Relaxed structures from a DFT study of these cases:
- an O vacancy with added SH near the interface of amorphous Al2O3 on amorphous InGaZnO4
- an O vacancy near the interface of amorphous Al2O3 on amorphous InGaZnO4

They can include metastable forms and reference structures, such as a clean host or a free molecule. Learned potentials proposed many of the starting structures, and made any amorphous part.

A periodic cell (Al52Ga20HIn20O157SZn20, charge +1), relaxed in r2SCAN:
271
Lattice="11 0 0 0 11 0 0 0 25.6374" pbc="T T T"
O 7.578 9.483 0.225
O 0.282 9.914 0.244
Ga 8.31 3.762 0.332
In 2.579 3.947 0.51
Zn 6.985 0.262 0.717
Zn 3.565 0.539 0.694
O 5.707 7.186 0.677
Ga 5.696 5.297 1.092
O 8.972 5.334 1.129
In 3.577 7.508 1.095
In 9.413 9.091 1.054
O 5.844 3.229 1.185
In 10.955 6.143 1.203
O 1.393 7.722 1.159
O 3.841 5.381 1.341
O 9.103 2.662 1.61
O 3.34 9.816 1.61
O 0.418 0.963 1.749
O 3.087 2.2 1.656
Zn 0.005 2.889 1.653
Zn 1.462 9.655 1.85
O 0.941 4.467 2.199
O 5.814 0.293 2.365
O 8.766 10.639 2.417
O 9.629 7.562 2.548
Ga 5.78 2.128 2.586
O 6.382 5.548 2.88
Zn 8.441 5.831 2.984
Ga 10.338 0.314 3.073
O 4.278 7.69 3.102
Ga 2.825 2.032 3.449
Zn 8.842 2.899 3.5
O 0.374 9.742 3.494
In 4.256 9.879 3.501
O 1.01 6.703 3.72
O 7.153 2.112 3.82
O 4.575 2.699 3.903
Zn 4.948 4.71 3.968
Ga 1.316 4.863 3.999
Ga 10.719 7.998 3.981
In 7.342 10.931 4.101
O 2.913 0.377 4.189
Zn 2.834 7.114 4.25
O 9.363 4.551 4.28
In 6.016 7.315 4.288
O 1.612 3.001 4.382
O 10.095 1.486 4.472
O 6.01 9.38 4.465
O 3.177 5.191 4.604
O 7.919 6.873 4.973
Zn 1.577 10.22 5.018
O 2.905 8.835 5.101
O 8.769 10.056 5.386
Ga 5.68 2.45 5.508
O 6.141 4.255 5.538
Zn 0.11 2.96 5.675
O 10.636 8.133 5.788
O 6.536 0.907 5.91
O 0.832 4.906 5.931
In 8.264 4.971 5.973
O 5.035 6.818 6.119
In 9.736 0.553 6.418
In 2.771 4.074 6.442
In 8.63 8.242 6.527
O 4.129 2.371 6.631
Zn 0.231 6.523 6.745
O 0.792 10.764 6.712
In 3.831 8.286 6.888
O 9.706 2.639 7.042
Zn 2.718 0.948 7.064
O 1.477 2.533 7.199
Zn 5.631 5.358 7.332
O 4.097 10.392 7.27
O 9.348 6.301 7.393
O 1.707 7.666 7.586
In 6.293 10.844 7.625
O 6.972 8.832 7.656
O 7.402 4.387 7.795
Ga 0.788 9.283 7.838
O 8.395 0.394 8.038
O 3.989 4.519 8.123
In 8.045 2.511 8.522
Ga 4.364 2.683 8.623
O 10.088 9.053 8.584
O 6.029 1.857 8.708
In 0.167 3.037 8.788
Zn 8.47 5.496 9.036
O 4.127 8.301 9
O 3.283 1.129 9.096
O 5.91 6.106 9.225
Ga 3.824 10.207 9.173
O 1.906 9.743 9.324
Zn 2.206 7.58 9.545
In 6.239 8.158 9.475
O 10.889 1.135 9.594
O 9.35 3.775 9.711
O 5.661 10.322 9.76
In 9.354 10.813 9.849
O 1.619 3.899 9.991
Zn 1.606 0.516 10.067
O 8.246 7.171 10.096
Ga 9.953 7.904 10.099
Ga 4.596 5.266 10.207
O 0.412 6.868 10.286
O 4.411 3.411 10.448
O 8.075 1.324 10.497
Zn 6.132 1.163 10.601
O 3.138 6.386 10.737
Ga 2.755 3.026 11.244
O 9.833 9.354 11.277
In 1.046 5.302 11.522
O 2.129 1.369 11.681
In 9.193 2.615 11.719
Zn 7.286 6.712 11.802
O 3.379 9.27 11.847
O 5.388 5.857 11.923
Ga 4.222 7.473 11.918
O 5.922 8.4 12.004
O 5.049 1.14 12.178
O 10.95 3.506 12.227
O 8.351 5.148 12.365
Zn 4.961 10.263 12.457
O 2.584 4.233 12.637
O 7.319 2.779 12.695
H 9.162 5.53 12.744
O 10.064 0.85 12.808
Ga 0.899 1.133 12.999
Ga 9.835 9.034 13.109
O 8.329 7.888 13.208
Ga 2.269 9.02 13.326
Zn 4.092 5.102 13.42
O 0.54 8.218 13.418
Ga 5.738 2.191 13.479
O 0.225 5.605 13.524
O 3.339 7.208 13.499
Al 7.345 4.345 13.651
Ga 6.721 8.462 13.856
O 1.542 10.669 13.903
Al 0.257 3.893 13.997
O 5.606 3.988 14.023
O 6.273 10.22 14.047
O 0.97 2.317 14.367
Al 0.544 6.895 14.633
S 9.101 3.329 14.733
O 9.573 9.857 14.728
O 7.422 5.666 14.934
In 9.556 0.906 14.953
O 3.155 9.188 15.055
O 5.416 1.538 15.242
Al 3.651 7.485 15.344
O 5.722 7.627 15.25
O 4.119 5.71 15.462
O 1.947 6.73 15.637
Al 2.012 10.407 15.643
Al 6.212 10.988 15.632
O 10.192 7.161 15.714
O 3.112 3.386 15.833
Al 5.833 5.666 15.828
O 0.741 4.245 15.885
Al 1.467 2.502 16.101
Al 2.468 5.039 16.093
Al 8.573 6.469 16.098
O 7.844 0.368 16.222
Al 9.894 8.893 16.221
O 2.307 0.974 16.31
Al 4.654 2.757 16.37
O 8.184 8.251 16.374
O 0.553 9.632 16.387
O 10.642 1.832 16.674
O 5.805 4.079 16.764
O 5.554 9.792 16.769
Al 9.735 3.434 16.9
Al 6.513 8.234 16.927
O 8.903 5.066 17.189
O 6.71 6.377 17.34
O 3.963 7.677 17.312
O 8.078 2.749 17.518
Al 7.271 4.284 17.698
O 2.794 10.157 17.7
Al 7.912 1.063 17.855
O 4.391 1.896 17.882
O 2.498 5.224 17.86
Al 4.256 9.317 17.876
Al 2.709 1.053 18.14
O 1.62 2.598 18.082
Al 1.069 9.579 18.09
Al 2.768 6.872 18.375
O 10.195 9.063 18.474
O 10.376 3.498 18.595
O 1.404 7.941 18.59
O 6.5 0.453 18.688
Al 10.95 1.74 18.66
Al 1.194 4.295 18.716
O 6.718 8.482 18.712
O 9.37 0.741 18.785
O 0.93 0.181 18.855
O 0.125 5.732 18.894
Al 7.212 6.78 19.161
Al 9.469 5.056 19.271
O 8.959 6.843 19.319
Al 10.729 7.421 19.272
O 7.481 4.777 19.378
Al 5.165 1.5 19.476
O 4.569 9.338 19.669
Al 9.508 10.229 19.666
Al 6.397 9.934 19.842
O 3.405 0.898 19.872
O 3.473 6.721 19.981
O 1.897 4.244 20.396
O 5.956 6.392 20.368
O 0.49 1.896 20.464
O 6.018 2.802 20.458
O 8.026 10.105 20.529
Al 0.993 0.179 20.744
Al 6.162 4.627 20.826
Al 4.851 7.758 20.781
O 5.601 0.351 20.912
O 2.11 9.767 20.875
O 9.783 4.721 20.984
O 0.134 7.47 21.004
Al 3.793 10.495 20.965
Al 2.967 5.476 21.116
O 10.483 10.313 21.087
Al 1.31 2.985 21.517
O 6.211 8.773 21.49
O 4.397 4.564 21.665
Al 6.616 1.66 21.843
Al 1.685 8.175 21.8
Al 0.073 5.787 21.855
O 3.62 8.222 22.039
O 1.834 6.281 22.201
Al 7.607 9.602 22.174
O 8.281 2.342 22.273
O 7.201 4.858 22.329
Al 8.883 4.194 22.429
O 2.709 2.441 22.521
O 1.006 0.462 22.555
O 0.448 3.971 22.665
O 3.888 10.931 22.778
Al 4.156 3.358 22.943
Al 10.62 10.229 22.894
O 7.011 0.097 23.034
O 9.08 9.071 23.02
O 5.628 2.396 23.146
O 9.8 5.94 23.125
Al 2.481 0.839 23.33
O 0.781 8.85 23.294
O 5.032 6.428 23.626
Al 6.589 5.758 23.738
Al 4.153 7.899 23.666
Al 9.287 7.458 23.798
Al 5.368 10.826 23.77
Al 8.712 1.718 23.896
O 10.009 0.529 24.201
O 9.322 3.544 24.23
O 7.585 7.167 24.215
O 5.366 9.118 24.268
Al 0.108 3.941 24.36
O 4.071 3.474 24.705
O 2.834 8.04 24.791
O 2.159 0.526 24.988
Al 5.724 2.638 25.044
Al 1.052 8.388 25.036
O 6.71 4.61 25.121
O 7.513 1.953 25.204
O 0.999 5.157 25.241
Al 6.562 8.222 25.225
O 5.21 0.81 25.252
O 10.277 7.659 25.256
O 0.603 2.577 25.358
Al 0.452 0.745 25.515

A periodic cell (Al52Ga20HIn20O157SZn20, charge +3), relaxed in r2SCAN:
271
Lattice="11 0 0 0 11 0 0 0 25.6374" pbc="T T T"
O 7.537 9.468 0.218
O 0.248 9.907 0.215
Ga 8.293 3.726 0.289
In 2.563 3.959 0.489
Zn 6.954 0.249 0.703
Zn 3.535 0.544 0.679
O 5.677 7.189 0.68
In 9.38 9.083 1.018
Ga 5.689 5.299 1.052
O 8.951 5.311 1.068
In 10.918 6.135 1.122
In 3.553 7.493 1.101
O 5.834 3.233 1.161
O 1.371 7.714 1.153
O 3.836 5.367 1.368
O 9.101 2.654 1.594
Zn 0.007 2.914 1.629
O 0.409 0.974 1.72
O 3.113 2.199 1.672
O 3.279 9.887 1.691
Zn 1.409 9.646 1.813
O 0.922 4.524 2.166
O 5.789 0.302 2.397
O 8.718 10.638 2.394
O 9.617 7.545 2.519
Ga 5.716 2.143 2.554
O 6.39 5.589 2.848
Zn 8.428 5.824 2.902
Ga 10.293 0.342 3.008
O 4.265 7.734 3.109
Ga 2.837 2.07 3.453
Zn 8.822 2.936 3.463
O 0.325 9.76 3.462
In 4.207 9.923 3.543
O 7.107 2.179 3.796
O 1.037 6.748 3.805
O 4.58 2.747 3.917
Zn 4.951 4.756 3.906
Ga 10.689 8.001 3.95
Ga 1.325 4.912 3.968
In 7.31 10.953 4.07
O 9.386 4.588 4.233
O 1.566 3.053 4.264
Zn 2.865 7.16 4.316
In 6.024 7.376 4.253
O 2.909 0.503 4.444
O 10.042 1.494 4.425
O 3.195 5.218 4.599
O 5.943 9.451 4.558
O 7.915 6.947 4.967
Zn 1.448 10.181 5.015
O 2.903 8.927 5.116
Ga 5.873 2.547 5.432
O 8.695 10.047 5.375
O 6.212 4.378 5.499
Zn 0.153 2.916 5.563
O 10.647 8.189 5.764
In 8.317 5.058 5.922
O 6.76 1.03 5.957
O 0.88 4.899 5.989
O 5.026 6.922 6.1
In 9.655 0.552 6.358
In 2.847 4.14 6.434
Zn 3 0.991 6.478
In 8.636 8.265 6.517
O 4.32 2.484 6.597
Zn 0.323 6.593 6.686
O 0.647 10.783 6.668
In 3.895 8.435 6.888
O 1.665 2.414 6.995
O 9.816 2.612 6.997
Zn 5.706 5.474 7.266
O 9.417 6.377 7.349
O 4.196 10.581 7.273
O 1.765 7.791 7.565
In 6.425 10.911 7.632
O 7.492 4.448 7.774
O 7.073 8.905 7.763
Ga 0.769 9.356 7.811
O 8.503 0.472 8.149
O 4.093 4.601 8.106
In 8.157 2.6 8.505
Ga 4.513 2.744 8.523
In 0.331 2.911 8.538
O 6.162 1.904 8.662
O 10.124 9.166 8.691
Zn 8.597 5.568 8.962
O 4.201 8.501 8.995
O 6.014 6.243 9.159
O 1.97 9.921 9.226
Ga 3.909 10.432 9.16
O 3.446 1.329 9.4
Zn 2.349 7.878 9.543
O 9.616 3.864 9.559
In 6.298 8.267 9.584
O 1.849 3.669 9.748
O 5.749 10.446 9.802
O 10.868 1.336 9.894
In 9.357 10.896 9.983
Zn 1.581 0.513 10.139
Ga 4.744 5.311 10.088
Ga 10.017 7.96 10.132
O 0.592 7.074 10.195
O 8.399 7.061 10.228
O 4.681 3.471 10.376
Zn 6.204 1.314 10.568
O 8.154 1.578 10.618
O 3.259 6.433 10.602
In 1.418 5.336 10.877
Ga 3.059 2.746 10.98
In 9.695 2.761 11.449
O 9.84 9.364 11.385
O 2.134 1.342 11.75
O 3.389 9.268 11.792
O 5.452 5.908 11.867
Zn 7.395 6.449 11.852
Ga 4.296 7.5 11.91
O 5.984 8.455 11.939
O 0.072 4.253 12.068
O 5.212 1.161 12.192
O 2.741 4.099 12.346
Zn 5.042 10.263 12.319
O 8.341 4.62 12.425
H 9.248 4.964 12.555
O 10.161 1.183 12.805
Ga 0.981 1.032 13.127
O 8.336 7.634 13.231
Ga 9.893 8.76 13.158
Zn 4.244 5 13.292
Ga 2.333 8.959 13.317
Al 1.24 3.961 13.375
O 0.615 7.943 13.393
O 3.405 7.273 13.491
Ga 5.854 1.95 13.682
O 5.718 3.786 13.659
Ga 6.784 8.441 13.826
Al 7.453 4.036 13.916
O 1.414 10.497 13.934
O 7.717 2.265 13.959
O 6.287 10.191 14.037
O 1.191 2.459 14.224
O 1.583 5.316 14.379
O 9.511 9.796 14.613
In 9.196 0.919 14.746
S 10.095 4.363 14.817
Al 0.834 6.862 14.816
O 7.402 5.441 15
O 3.255 9.265 15.014
O 5.791 7.582 15.217
O 4.194 5.682 15.276
Al 3.806 7.567 15.348
O 5.219 1.411 15.356
O 10.348 7.161 15.693
Al 1.994 10.324 15.705
Al 6.121 10.889 15.666
O 2.932 3.395 15.861
Al 2.589 5.141 15.928
Al 5.833 5.673 15.884
Al 8.803 6.254 15.928
O 2.144 7.011 15.968
Al 1.249 2.443 16.052
O 7.769 0.217 16.221
O 0.147 4.121 16.164
Al 9.856 8.859 16.158
O 2.148 0.95 16.289
O 10.377 1.781 16.283
O 8.224 8.02 16.309
Al 4.465 2.709 16.421
O 0.493 9.588 16.386
O 5.681 4.016 16.697
O 5.554 9.683 16.78
Al 9.595 3.312 16.944
Al 6.564 8.14 16.957
O 8.798 4.993 17.237
O 7.915 2.68 17.322
O 4.093 7.631 17.315
O 6.554 6.296 17.425
O 2.736 10.09 17.633
Al 7.149 4.249 17.684
O 2.431 5.173 17.727
Al 7.832 1.003 17.814
O 4.206 1.885 17.936
Al 4.233 9.28 17.872
O 1.377 2.546 18.015
Al 2.56 0.992 18.144
Al 0.973 9.511 18.1
Al 2.719 6.853 18.209
O 10.141 9.008 18.498
O 1.341 7.875 18.578
O 6.401 0.44 18.657
O 9.308 0.694 18.744
O 10.134 3.333 18.651
Al 1.181 4.274 18.657
O 6.785 8.461 18.719
O 0.878 0.15 18.845
Al 10.844 1.708 18.856
O 0.045 5.617 18.851
Al 7.174 6.729 19.173
Al 9.379 4.954 19.277
O 8.912 6.747 19.343
Al 10.666 7.33 19.258
O 7.401 4.666 19.382
Al 5.053 1.454 19.492
O 4.542 9.296 19.642
Al 9.449 10.18 19.667
Al 6.36 9.901 19.836
O 3.284 0.817 19.89
O 3.433 6.678 19.863
O 1.911 4.168 20.311
O 5.919 6.348 20.371
O 0.473 1.838 20.534
O 5.922 2.749 20.458
O 7.972 10.148 20.542
Al 4.804 7.707 20.728
Al 0.999 0.107 20.762
Al 6.102 4.577 20.816
O 2.07 9.672 20.841
O 5.524 0.304 20.9
O 9.741 4.659 20.992
Al 2.941 5.45 21.023
O 0.068 7.404 20.984
Al 3.752 10.413 20.975
O 10.452 10.29 21.068
Al 1.33 2.972 21.504
O 6.177 8.738 21.453
O 4.349 4.548 21.647
Al 6.555 1.616 21.828
Al 0.028 5.737 21.846
Al 1.636 8.1 21.76
O 3.595 8.159 22.004
O 1.809 6.232 22.123
O 8.222 2.301 22.246
Al 7.558 9.575 22.168
O 7.148 4.819 22.314
Al 8.814 4.138 22.41
O 2.697 2.397 22.512
O 1.006 0.365 22.564
O 0.478 3.969 22.637
O 3.851 10.87 22.783
Al 4.121 3.349 22.935
Al 10.588 10.18 22.878
O 6.964 0.072 23.026
O 9.041 9.045 23.002
O 5.583 2.368 23.141
O 9.78 5.897 23.136
Al 2.465 0.803 23.327
O 0.738 8.777 23.266
Al 4.124 7.873 23.644
Al 6.558 5.74 23.714
O 4.993 6.396 23.66
Al 9.262 7.428 23.773
Al 5.333 10.799 23.772
Al 8.674 1.676 23.862
O 9.984 0.508 24.176
O 9.305 3.499 24.185
O 7.558 7.147 24.196
O 5.342 9.09 24.245
Al 0.087 3.938 24.319
O 4.043 3.463 24.701
O 2.822 8.054 24.795
O 2.136 0.524 24.989
Al 5.7 2.627 25.023
Al 1.032 8.375 25.01
O 6.692 4.593 25.096
O 7.491 1.936 25.189
O 0.993 5.156 25.194
O 10.248 7.65 25.239
Al 6.533 8.2 25.204
O 5.191 0.789 25.258
O 0.586 2.584 25.337
Al 0.422 0.748 25.483

A periodic cell (Al52Ga20HIn20O157SZn20, charge +4, net moment 1 μB), relaxed in r2SCAN:
271
Lattice="11 0 0 0 11 0 0 0 25.6374" pbc="T T T"
O 7.555 9.47 0.231
O 0.277 9.914 0.218
Ga 8.31 3.721 0.293
In 2.587 3.964 0.483
Zn 7.005 0.262 0.739
Zn 3.584 0.538 0.702
O 5.68 7.175 0.652
Ga 5.711 5.296 1.05
In 9.399 9.096 1.027
O 8.964 5.309 1.067
In 10.929 6.146 1.148
In 3.573 7.491 1.11
O 5.872 3.25 1.16
O 1.395 7.716 1.172
O 3.858 5.358 1.397
O 9.121 2.652 1.6
Zn 0.02 2.931 1.632
O 0.436 0.99 1.731
O 3.158 2.214 1.671
O 3.284 9.885 1.7
Zn 1.415 9.652 1.828
O 0.925 4.536 2.183
O 5.771 0.318 2.405
O 8.693 10.68 2.369
Ga 5.68 2.16 2.545
O 9.594 7.562 2.537
O 6.397 5.617 2.849
Zn 8.421 5.84 2.889
Ga 10.27 0.381 2.982
O 4.27 7.742 3.119
Ga 2.823 2.096 3.44
O 0.281 9.779 3.448
Zn 8.793 2.968 3.453
In 4.206 9.938 3.549
O 7.082 2.207 3.782
O 0.99 6.772 3.824
O 4.559 2.789 3.91
Zn 4.909 4.8 3.861
Ga 1.3 4.935 3.977
Ga 10.649 8.032 3.978
In 7.289 10.981 4.064
O 9.361 4.611 4.239
O 1.571 3.073 4.285
Zn 2.826 7.192 4.282
In 6.02 7.398 4.272
O 2.903 0.528 4.426
O 10.019 1.521 4.409
O 3.166 5.256 4.597
O 5.929 9.478 4.582
O 7.903 6.987 5.004
Zn 1.431 10.238 4.962
O 2.864 8.954 5.096
Ga 5.849 2.588 5.408
O 8.665 10.057 5.366
Zn 0.11 2.939 5.538
O 6.173 4.419 5.487
O 10.629 8.222 5.801
O 6.746 1.079 5.943
In 8.277 5.083 5.918
O 0.838 4.901 5.98
O 5.007 6.945 6.106
In 9.624 0.575 6.33
Zn 2.957 1.013 6.445
In 2.813 4.141 6.401
O 4.291 2.497 6.582
In 8.608 8.302 6.556
O 0.621 10.815 6.62
Zn 0.278 6.581 6.682
In 3.828 8.425 6.868
O 1.636 2.427 6.986
O 9.777 2.627 6.982
Zn 5.654 5.471 7.245
O 4.163 10.596 7.242
O 9.38 6.388 7.364
O 1.73 7.776 7.541
In 6.358 10.94 7.584
Ga 0.701 9.331 7.69
O 7.441 4.442 7.766
O 7.019 8.962 7.786
O 8.443 0.481 8.111
O 4.033 4.597 8.107
In 8.106 2.594 8.475
Ga 4.449 2.734 8.507
In 0.295 2.913 8.511
O 10.046 9.154 8.576
O 6.098 1.883 8.654
Zn 8.549 5.545 8.952
O 4.122 8.515 8.973
O 5.925 6.245 9.136
Ga 3.803 10.448 9.096
O 1.879 9.929 9.152
O 3.36 1.338 9.386
O 9.577 3.862 9.548
Zn 2.256 7.902 9.535
In 6.205 8.261 9.546
O 10.788 1.333 9.847
O 1.771 3.655 9.78
O 5.589 10.454 9.903
In 9.29 10.881 9.924
Ga 4.635 5.301 10.028
Ga 9.932 7.936 9.998
Zn 1.48 0.477 10.133
O 0.499 7.048 10.139
O 8.299 7.075 10.163
O 4.621 3.459 10.369
Zn 6.139 1.39 10.579
O 8.089 1.562 10.593
O 3.162 6.42 10.571
In 1.329 5.333 10.88
Ga 2.996 2.708 10.974
O 9.804 9.326 11.28
In 9.67 2.731 11.396
O 2.002 1.331 11.739
O 3.198 9.197 11.723
O 5.371 5.932 11.818
Zn 7.307 6.411 11.784
Ga 4.186 7.481 11.881
Zn 4.846 10.301 11.922
O 5.812 8.534 11.983
O 5.008 1.189 12.148
O 0.009 4.262 12.125
O 8.231 4.627 12.305
O 2.706 4.089 12.354
H 9.141 4.961 12.428
O 10.097 1.105 12.719
Ga 9.84 8.609 13
O 8.218 7.637 13.106
Ga 0.893 0.964 13.159
Zn 4.212 5.023 13.262
O 0.559 7.839 13.344
Ga 2.255 8.912 13.318
Al 1.23 3.873 13.368
O 3.33 7.224 13.479
Ga 5.658 1.989 13.629
O 7.525 2.19 13.674
O 5.67 3.837 13.738
Ga 6.698 8.51 13.731
Al 7.462 4.01 13.862
O 1.351 10.437 13.964
O 6.595 10.319 14.068
O 1.315 2.374 14.237
In 8.697 0.582 14.317
O 9.557 9.692 14.446
O 1.403 5.165 14.487
S 9.823 3.51 14.557
Al 0.763 6.771 14.784
O 7.431 5.452 14.947
O 3.232 9.252 14.993
O 5.784 7.635 15.174
O 4.189 5.705 15.286
Al 3.776 7.561 15.334
O 5.22 1.422 15.361
O 9.774 2.149 15.494
O 10.197 7.004 15.545
Al 1.954 10.27 15.727
Al 6.131 10.916 15.694
Al 5.852 5.661 15.826
O 3.078 3.416 15.873
Al 2.583 5.161 15.941
O 2.094 6.997 15.892
Al 1.543 2.518 16.042
Al 9.869 8.798 15.966
Al 8.584 6.351 16.077
O 7.79 0.207 16.242
O 2.04 0.9 16.343
O 8.235 8.149 16.324
O 0.438 9.514 16.413
Al 4.571 2.709 16.481
O 0.34 3.796 16.479
O 5.737 4.044 16.73
O 5.508 9.707 16.767
Al 6.553 8.207 16.926
Al 9.651 3.366 16.996
O 8.832 4.955 17.16
O 6.716 6.347 17.301
O 4.089 7.611 17.305
O 7.972 2.651 17.387
O 2.707 10.049 17.629
Al 7.21 4.198 17.696
O 2.484 5.173 17.733
Al 7.881 0.973 17.836
O 4.231 1.834 17.945
Al 4.216 9.262 17.888
Al 2.563 0.931 18.217
O 1.456 2.458 18.163
Al 0.946 9.464 18.155
Al 2.773 6.825 18.278
Al 1.181 4.247 18.582
O 1.379 7.824 18.581
O 6.44 0.416 18.662
O 9.402 0.67 18.7
O 10.135 3.275 18.716
O 6.788 8.458 18.695
O 10.214 8.973 18.665
O 0.042 5.582 18.837
O 0.902 0.109 18.93
Al 10.911 1.7 19.013
Al 7.212 6.745 19.158
O 8.94 6.721 19.336
Al 10.706 7.297 19.297
O 7.449 4.667 19.367
Al 9.411 4.933 19.354
Al 5.082 1.412 19.516
O 4.566 9.27 19.646
Al 9.504 10.184 19.719
Al 6.389 9.886 19.844
O 3.332 0.754 19.918
O 3.478 6.67 19.907
O 1.905 4.188 20.3
O 5.949 6.326 20.327
O 5.963 2.729 20.449
O 8.002 10.159 20.542
O 0.506 1.809 20.66
Al 1.028 0.069 20.849
Al 6.127 4.561 20.812
Al 4.855 7.688 20.753
O 5.568 0.275 20.916
O 2.076 9.631 20.862
O 9.783 4.639 21.045
Al 2.965 5.43 21.038
O 0.11 7.349 21.017
Al 3.775 10.34 21.025
O 10.452 10.323 21.151
O 6.243 8.707 21.438
Al 1.388 2.999 21.526
O 4.38 4.521 21.631
Al 6.589 1.599 21.836
Al 1.661 8.08 21.797
Al 0.087 5.715 21.907
O 3.656 8.223 22.009
O 1.883 6.237 22.167
Al 7.6 9.572 22.175
O 8.249 2.295 22.253
O 7.174 4.821 22.304
Al 8.826 4.122 22.44
O 2.739 2.386 22.518
O 1.067 0.3 22.64
O 0.559 3.995 22.672
O 3.897 10.872 22.81
Al 4.16 3.342 22.94
Al 10.612 10.165 22.944
O 7.008 0.068 23.039
O 9.064 9.033 23.033
O 5.619 2.361 23.144
O 9.827 5.882 23.184
O 0.747 8.735 23.292
Al 2.518 0.806 23.364
O 5.016 6.399 23.595
Al 6.578 5.743 23.706
Al 4.157 7.881 23.653
Al 9.291 7.417 23.802
Al 5.379 10.802 23.797
Al 8.699 1.665 23.872
O 10.011 0.51 24.203
O 9.336 3.491 24.188
O 7.582 7.137 24.206
O 5.381 9.089 24.249
Al 0.108 3.963 24.34
O 4.078 3.473 24.701
O 2.852 8.048 24.804
O 2.182 0.552 25.027
Al 5.735 2.635 25.025
Al 1.059 8.362 25.035
O 6.712 4.588 25.079
O 7.521 1.941 25.198
O 1.017 5.177 25.221
Al 6.566 8.2 25.211
O 5.232 0.797 25.276
O 0.618 2.604 25.35
O 10.264 7.653 25.274
Al 0.461 0.762 25.495
